Relaxed surfaces of BaSc24S25 (I4/m)

Miller indices refer to the conventional cell with roughly a = 8.3 Å, c = 26.3 Å. A slab's termination, or an adsorbate's site, needn't be the most stable one. Unless it was free, the lattice is the bulk crystal's, which may come from another functional.

A (001) slab with BaS15Sc16 beyond the crystal's formula (Ba4S90Sc88), relaxed in r2SCAN:
182
Lattice="8.3156 0 0 0 16.6312 0 0 0 42.0698" pbc="T T F"
Ba 0 0 7.596
S 4.987 1.669 10.43
S 1.67 3.345 10.431
S 6.658 5.001 10.418
S 3.327 6.659 10.419
S 0 8.316 10.432
S 4.988 9.972 10.419
S 1.657 11.63 10.418
S 6.646 13.286 10.431
S 3.328 14.962 10.43
S 0 0 10.516
Sc 2.508 0.836 10.723
Sc 7.491 2.507 10.725
Sc 4.16 4.154 10.722
Sc 4.156 12.477 10.722
Sc 0.825 14.124 10.725
Sc 5.808 15.795 10.723
Sc 0.832 5.823 10.769
Sc 5.826 7.488 10.772
Sc 2.49 9.143 10.772
Sc 7.483 10.808 10.769
Sc 0 0 13.093
Sc 4.994 1.675 13.128
Sc 1.67 3.34 13.125
Sc 6.648 5 13.124
Sc 3.335 6.656 13.12
Sc 0 8.316 13.126
Sc 4.981 9.975 13.12
Sc 1.667 11.631 13.124
Sc 6.646 13.291 13.125
Sc 3.322 14.956 13.128
S 2.498 0.832 13.198
S 7.489 2.501 13.198
S 4.162 4.163 13.15
S 0.833 5.827 13.226
S 5.824 7.489 13.227
S 2.492 9.142 13.227
S 7.483 10.804 13.226
S 4.154 12.468 13.15
S 0.827 14.13 13.198
S 5.818 15.799 13.198
Sc 4.167 4.148 15.64
Sc 4.149 12.483 15.64
S 0 0 15.792
Sc 2.509 0.84 15.764
S 4.992 1.653 15.765
Sc 7.467 2.501 15.763
S 1.656 3.323 15.77
S 6.663 4.988 15.772
Sc 0.84 5.815 15.771
S 3.327 6.66 15.777
Sc 5.824 7.467 15.769
S 0 8.316 15.803
Sc 2.492 9.164 15.769
S 4.988 9.972 15.777
Sc 7.475 10.816 15.771
S 1.652 11.643 15.772
S 6.659 13.308 15.77
Sc 0.848 14.13 15.763
S 3.324 14.978 15.765
Sc 5.806 15.792 15.764
S 4.157 4.159 18.155
S 4.158 12.472 18.155
S 2.483 0.859 18.388
Sc 5.006 1.612 18.392
S 7.457 2.483 18.388
Sc 1.609 3.312 18.4
Sc 6.706 5.004 18.406
S 0.859 5.832 18.395
Sc 3.312 6.705 18.414
S 5.831 7.457 18.396
S 2.485 9.174 18.396
Sc 5.003 9.926 18.414
S 7.457 10.799 18.395
Sc 1.609 11.628 18.406
Sc 6.707 13.319 18.4
S 0.858 14.148 18.388
Sc 3.31 15.019 18.392
S 5.833 15.772 18.388
Sc 0 0 18.451
Sc 0 8.316 18.453
S 0 0 21.033
Sc 2.412 0.908 21.033
S 5.011 1.433 21.027
Sc 7.407 2.412 21.03
S 1.433 3.304 21.032
Ba 4.158 4.158 21.035
S 6.883 5.011 21.037
Sc 0.908 5.904 21.04
S 3.305 6.883 21.043
Sc 5.903 7.408 21.037
S 0 8.316 21.036
Sc 2.412 9.223 21.037
S 5.011 9.748 21.043
Sc 7.407 10.727 21.04
S 1.433 11.62 21.037
Ba 4.158 12.473 21.035
S 6.883 13.327 21.032
Sc 0.908 14.22 21.03
S 3.305 15.199 21.027
Sc 5.903 15.723 21.033
Sc 0 0 23.617
Sc 0 8.316 23.619
S 2.485 0.859 23.674
Sc 5.003 1.61 23.656
S 7.457 2.484 23.674
Sc 1.609 3.312 23.664
Sc 6.707 5.003 23.67
S 0.858 5.833 23.682
Sc 3.31 6.704 23.678
S 5.833 7.456 23.682
S 2.483 9.175 23.682
Sc 5.006 9.927 23.678
S 7.457 10.799 23.682
Sc 1.609 11.628 23.67
Sc 6.706 13.319 23.664
S 0.859 14.148 23.674
Sc 3.312 15.021 23.656
S 5.831 15.773 23.674
S 4.158 4.157 23.915
S 4.157 12.474 23.915
S 0 0 26.267
Sc 2.492 0.848 26.301
S 4.988 1.656 26.293
Sc 7.475 2.5 26.299
S 1.652 3.328 26.298
S 6.659 4.992 26.3
Sc 0.848 5.815 26.307
S 3.324 6.662 26.305
Sc 5.806 7.476 26.306
S 0 8.316 26.278
Sc 2.509 9.155 26.306
S 4.992 9.969 26.305
Sc 7.467 10.817 26.307
S 1.656 11.639 26.3
S 6.663 13.303 26.298
Sc 0.84 14.131 26.299
S 3.327 14.975 26.293
Sc 5.824 15.783 26.301
Sc 4.149 4.167 26.429
Sc 4.167 12.464 26.429
S 2.492 0.827 28.843
S 7.483 2.489 28.844
S 0.833 14.142 28.844
S 5.824 15.805 28.843
Sc 0 0 28.944
Sc 4.981 1.659 28.949
Sc 1.667 3.315 28.945
S 4.154 4.153 28.92
Sc 6.646 4.976 28.945
S 0.827 5.814 28.871
Sc 3.322 6.64 28.941
S 5.818 7.483 28.872
S 2.498 9.148 28.872
Sc 4.994 9.991 28.941
S 7.489 10.817 28.871
Sc 1.67 11.655 28.945
S 4.162 12.479 28.92
Sc 6.648 13.316 28.945
Sc 3.335 14.972 28.949
Sc 0 8.316 28.977
Sc 2.49 0.828 31.297
Sc 7.483 2.493 31.3
Sc 4.156 4.161 31.348
Sc 0.825 5.809 31.345
Sc 5.808 7.48 31.347
Sc 2.508 9.152 31.347
Sc 7.491 10.822 31.345
Sc 4.16 12.47 31.348
Sc 0.832 14.139 31.3
Sc 5.826 15.804 31.297
S 0 0 31.638
S 6.646 4.971 31.638
S 3.328 6.646 31.64
S 0 8.316 31.554
S 4.987 9.985 31.64
S 1.67 11.66 31.638
S 4.988 1.657 31.651
S 1.657 3.315 31.652
S 6.658 13.316 31.652
S 3.327 14.975 31.651
Ba 0 8.316 34.473

A (001) slab with Ba3S15Sc14 beyond the crystal's formula (Ba6S90Sc86), relaxed in r2SCAN:
182
Lattice="8.3156 0 0 0 16.6312 0 0 0 42.0698" pbc="T T F"
Ba 0.962 1.552 7.746
Ba 0.798 5.781 9.255
S 0.028 0.014 10.398
S 4.981 1.619 10.445
S 1.66 3.119 10.414
S 3.429 6.713 10.427
S 8.301 8.473 10.429
S 5.004 10.014 10.417
S 1.674 11.675 10.429
S 6.674 13.351 10.407
S 3.363 14.918 10.434
S 6.511 4.982 10.488
Sc 7.398 2.494 10.729
Sc 4.106 4.079 10.7
Sc 4.192 12.483 10.741
Sc 2.587 0.698 10.808
Sc 5.848 7.557 10.781
Sc 2.513 9.207 10.77
Sc 7.471 10.909 10.785
Sc 0.852 14.151 10.779
Sc 5.835 15.801 10.776
Sc 0.004 0.015 13.1
Sc 4.977 1.669 13.141
Sc 1.658 3.289 13.079
S 4.13 4.156 13.13
Sc 6.634 5.004 13.141
S 0.828 5.823 13.104
Sc 3.334 6.654 13.114
Sc 8.308 8.329 13.121
Sc 5.005 9.986 13.128
Sc 1.668 11.649 13.135
Sc 6.663 13.297 13.127
Sc 3.335 14.959 13.146
S 7.473 2.502 13.195
S 5.83 7.494 13.215
S 2.497 9.149 13.208
S 7.494 10.822 13.237
S 4.165 12.473 13.166
S 0.837 14.145 13.231
S 5.831 15.799 13.234
S 2.497 0.811 13.257
Sc 4.153 4.162 15.631
Sc 7.471 2.513 15.745
S 1.65 3.33 15.75
Sc 5.839 7.46 15.739
Sc 2.487 9.15 15.74
Sc 4.158 12.48 15.651
S 8.313 0.006 15.798
Sc 2.498 0.838 15.799
S 4.992 1.659 15.781
S 6.661 4.988 15.759
Sc 0.83 5.811 15.763
S 3.32 6.658 15.754
S 0.004 8.31 15.785
S 4.988 9.965 15.779
Sc 7.475 10.818 15.772
S 1.657 11.641 15.782
S 6.665 13.309 15.783
Sc 0.848 14.135 15.77
S 3.329 14.976 15.79
Sc 5.817 15.791 15.784
S 4.163 4.158 18.151
S 4.157 12.474 18.16
S 2.479 0.866 18.399
Sc 4.987 1.605 18.415
S 7.456 2.482 18.395
Sc 1.614 3.325 18.394
Sc 6.724 5.004 18.377
S 0.857 5.827 18.382
Sc 3.287 6.689 18.382
S 5.825 7.454 18.386
Sc 0.008 8.301 18.432
S 2.487 9.173 18.384
Sc 5.008 9.932 18.414
S 7.459 10.795 18.392
Sc 1.607 11.63 18.418
Sc 6.703 13.319 18.419
S 0.859 14.15 18.394
Sc 3.313 15.031 18.424
S 5.836 15.776 18.398
Sc 0.009 0.003 18.46
S 8.315 -0.001 21.049
Sc 2.414 0.907 21.012
S 1.433 3.304 21.041
Ba 4.158 4.158 21.035
S 6.883 5.011 21.029
Sc 0.908 5.904 21
S 3.304 6.882 21.02
S 0.001 8.316 21.021
Sc 2.416 9.224 21.044
S 5.011 9.748 21.028
Sc 7.406 10.731 21.031
S 1.434 11.618 21.034
Ba 4.158 12.473 21.035
S 6.882 13.329 21.036
Sc 0.91 14.216 21.038
S 3.304 15.198 21.042
Sc 5.899 15.723 21.026
S 5.011 1.434 21.05
Sc 7.407 2.411 21.07
Sc 5.902 7.408 21.057
Sc 8.308 0.015 23.638
Sc 8.306 8.312 23.61
Sc 5.002 9.916 23.646
S 2.491 0.861 23.683
Sc 5.028 1.627 23.688
S 7.459 2.488 23.688
Sc 1.591 3.311 23.692
Sc 6.701 4.991 23.676
S 0.859 5.833 23.675
Sc 3.328 6.71 23.655
S 5.836 7.449 23.67
S 2.479 9.171 23.672
S 7.456 10.797 23.676
Sc 1.613 11.628 23.651
Sc 6.709 13.317 23.652
S 0.856 14.152 23.678
Sc 3.308 15.015 23.656
S 5.828 15.774 23.686
S 4.153 4.158 23.919
S 4.158 12.473 23.91
S 8.312 0.006 26.285
Sc 2.477 0.855 26.33
S 4.995 1.657 26.316
Sc 7.486 2.504 26.307
S 1.655 3.328 26.311
S 6.665 4.986 26.32
Sc 0.844 5.803 26.325
S 3.323 6.657 26.289
Sc 5.817 7.478 26.271
S 0.003 8.31 26.272
Sc 2.499 9.156 26.286
S 4.986 9.971 26.279
Sc 7.468 10.812 26.3
S 1.651 11.638 26.287
S 6.658 13.306 26.288
Sc 0.84 14.129 26.298
S 3.328 14.982 26.291
Sc 5.828 15.797 26.33
Sc 4.162 4.153 26.439
Sc 4.157 12.467 26.419
S 5.819 7.505 28.813
S 2.484 9.148 28.835
S 7.479 10.802 28.839
S 0.822 14.125 28.833
S 2.486 0.822 28.855
Sc 1.681 3.312 28.929
S 4.185 4.159 28.94
S 0.843 5.813 28.875
Sc 3.339 6.646 28.929
Sc 4.981 9.988 28.923
Sc 1.653 11.65 28.943
S 4.151 12.473 28.904
Sc 6.648 13.298 28.935
Sc 3.31 14.961 28.942
S 5.819 15.798 28.862
Sc 0.008 16.618 28.948
Sc 4.981 1.662 28.955
S 7.488 2.493 28.966
Sc 6.658 5.026 28.991
Sc 8.312 8.301 28.97
Sc 2.467 0.759 31.289
Sc 0.918 5.822 31.341
Sc 5.728 7.618 31.261
Sc 2.48 9.146 31.294
Sc 7.464 10.796 31.291
Sc 4.123 12.464 31.328
Sc 0.844 14.037 31.285
Sc 5.803 15.74 31.299
Sc 4.21 4.237 31.37
S 4.887 1.602 31.643
S 1.805 3.334 31.582
S 3.335 6.696 31.625
S 4.952 10.029 31.636
S 6.641 13.272 31.64
S 0.015 16.474 31.641
S 6.655 5.197 31.656
S 8.288 8.301 31.671
S 1.642 11.596 31.662
S 3.312 14.933 31.653
Ba 7.518 2.535 32.815
Ba 7.354 6.764 34.324

A (001) slab with S20Sc20 beyond the crystal's formula (BaS45Sc44), relaxed in r2SCAN:
90
Lattice="8.3156 0 0 0 8.3156 0 0 0 36.8401" pbc="T T F"
S 2.499 0.833 7.798
S 7.483 2.499 7.798
S 4.158 4.158 7.807
S 0.833 5.817 7.798
S 5.817 7.483 7.798
Sc 0 0 8.108
Sc 4.985 1.668 8.15
Sc 1.668 3.33 8.15
Sc 6.648 4.985 8.15
Sc 3.33 6.648 8.15
S 0 0 10.533
Sc 2.491 0.829 10.503
Sc 7.487 2.491 10.503
Sc 4.158 4.158 10.509
Sc 0.829 5.824 10.503
Sc 5.824 7.487 10.503
S 4.988 1.664 10.604
S 1.664 3.327 10.604
S 6.652 4.988 10.604
S 3.327 6.652 10.604
Sc 0 0 13.021
Sc 4.998 1.663 13.146
Sc 1.663 3.317 13.146
Sc 6.653 4.998 13.146
Sc 3.317 6.653 13.146
S 2.503 0.831 13.159
S 7.485 2.503 13.159
S 4.158 4.158 13.183
S 0.831 5.812 13.159
S 5.812 7.485 13.159
S 0 0 15.539
Sc 2.547 0.844 15.799
S 5.016 1.674 15.775
Sc 7.472 2.547 15.799
S 1.674 3.299 15.775
Sc 4.158 4.158 15.833
S 6.641 5.016 15.775
Sc 0.844 5.768 15.799
S 3.299 6.641 15.775
Sc 5.768 7.472 15.799
Ba 0 0 18.42
S 2.724 0.855 18.42
Sc 5.069 1.739 18.42
S 7.46 2.724 18.42
Sc 1.739 3.247 18.42
S 4.158 4.158 18.42
Sc 6.576 5.069 18.42
S 0.855 5.591 18.42
Sc 3.247 6.576 18.42
S 5.591 7.46 18.42
Sc 2.547 0.844 21.041
Sc 7.472 2.547 21.041
Sc 4.158 4.158 21.007
Sc 0.844 5.768 21.041
Sc 5.768 7.472 21.041
S 5.016 1.674 21.066
S 1.674 3.299 21.066
S 6.641 5.016 21.066
S 3.299 6.641 21.066
S 0 0 21.301
S 2.503 0.831 23.681
Sc 4.998 1.663 23.694
S 7.485 2.503 23.681
Sc 1.663 3.317 23.694
S 4.158 4.158 23.657
Sc 6.653 4.998 23.694
S 0.831 5.812 23.681
Sc 3.317 6.653 23.694
S 5.812 7.485 23.681
Sc 0 0 23.819
S 4.988 1.664 26.236
S 1.664 3.327 26.236
S 6.652 4.988 26.236
S 3.327 6.652 26.236
S 0 0 26.307
Sc 2.491 0.829 26.338
Sc 7.487 2.491 26.338
Sc 4.158 4.158 26.332
Sc 0.829 5.824 26.338
Sc 5.824 7.487 26.338
Sc 0 0 28.733
Sc 4.985 1.668 28.69
Sc 1.668 3.33 28.69
Sc 6.648 4.985 28.69
Sc 3.33 6.648 28.69
S 2.499 0.833 29.042
S 7.483 2.499 29.042
S 4.158 4.158 29.033
S 0.833 5.817 29.042
S 5.817 7.483 29.042

A (001) slab with S10Sc10 beyond the crystal's formula (BaS35Sc34), relaxed in r2SCAN:
70
Lattice="8.3156 0 0 0 8.3156 0 0 0 31.68" pbc="T T F"
S 0 0 7.736
S 4.981 1.667 7.818
S 1.667 3.334 7.818
S 6.649 4.981 7.818
S 3.334 6.649 7.818
Sc 2.489 0.833 8.147
Sc 7.482 2.489 8.147
Sc 0.833 5.827 8.147
Sc 5.827 7.482 8.147
Sc 4.158 4.158 8.173
Sc 0 0 10.406
Sc 5.009 1.647 10.508
Sc 1.647 3.306 10.508
Sc 6.669 5.009 10.508
Sc 3.306 6.669 10.508
S 2.505 0.838 10.607
S 7.478 2.505 10.607
S 0.838 5.811 10.607
S 5.811 7.478 10.607
S 4.158 4.158 10.66
S 0 0 12.954
Sc 2.535 0.842 13.155
S 5.012 1.67 13.189
Sc 7.474 2.535 13.155
S 1.67 3.303 13.189
S 6.646 5.012 13.189
Sc 0.842 5.781 13.155
S 3.303 6.646 13.189
Sc 5.781 7.474 13.155
Sc 4.158 4.158 13.3
Ba 0 0 15.84
S 2.725 0.841 15.84
Sc 5.043 1.801 15.84
S 7.474 2.725 15.84
Sc 1.801 3.273 15.84
S 4.158 4.158 15.84
Sc 6.515 5.043 15.84
S 0.841 5.59 15.84
Sc 3.273 6.515 15.84
S 5.59 7.474 15.84
Sc 4.158 4.158 18.38
Sc 2.535 0.842 18.525
S 5.012 1.67 18.491
Sc 7.474 2.535 18.525
S 1.67 3.303 18.491
S 6.646 5.012 18.491
Sc 0.842 5.781 18.525
S 3.303 6.646 18.491
Sc 5.781 7.474 18.525
S 0 0 18.726
S 4.158 4.158 21.02
S 2.505 0.838 21.073
S 7.478 2.505 21.073
S 0.838 5.811 21.073
S 5.811 7.478 21.073
Sc 5.009 1.647 21.172
Sc 1.647 3.306 21.172
Sc 6.669 5.009 21.172
Sc 3.306 6.669 21.172
Sc 0 0 21.274
Sc 2.489 0.833 23.533
Sc 7.482 2.489 23.533
Sc 4.158 4.158 23.507
Sc 0.833 5.827 23.533
Sc 5.827 7.482 23.533
S 0 0 23.944
S 4.981 1.667 23.862
S 1.667 3.334 23.862
S 6.649 4.981 23.862
S 3.334 6.649 23.862
